Relaxed surfaces of Pr2IClO8B4 (P1)

Miller indices refer to the conventional cell with roughly a = 4.2 Å, b = 6.5 Å, c = 18.9 Å, alpha = 84.6°, beta = 84.5°, gamma = 72.6°. A slab's termination, or an adsorbate's site, needn't be the most stable one. Unless it was free, the lattice is the bulk crystal's, which may come from another functional.

A (001) slab (8 B, 2 Cl, 2 I, 16 O and 4 Pr atoms), relaxed in r2SCAN+rVV10 with the first 16 atoms held:
32
Lattice="4.2094 0 0 1.9744 6.2567 0 0 0 31.6205" pbc="T T F"
O 2.944 5.289 12.379
B 1.387 0.182 12.93
O 2.758 0.295 13.18
O 0.653 1.331 13.152
B 3.485 1.472 13.295
O 3.049 2.709 13.464
Pr 5.223 3.985 13.542
Cl 2.988 5.183 15.372
Cl 0.876 2.426 16.134
Pr 3.002 1.589 18.104
O 4.624 5.19 18.218
B 3.232 5.33 18.22
O 0.82 0.321 18.311
O 2.512 4.147 18.333
B 5.35 4.066 18.552
O 4.899 2.947 19.14
I 5.081 3.913 7.675
Pr 2.916 4.878 9.996
O 5.098 6.174 10.112
B 2.682 1.158 10.191
O 1.297 1.306 10.213
O 3.405 2.333 10.335
B 4.782 2.436 10.541
O 5.219 3.562 11.126
O 2.946 1.264 20.499
B 2.507 0.151 21.107
O 1.137 0.063 21.352
O 2.838 3.899 21.363
B 2.39 5.138 21.391
O 5.211 5.276 21.406
Pr 4.871 2.612 21.555
I 2.827 1.764 23.916
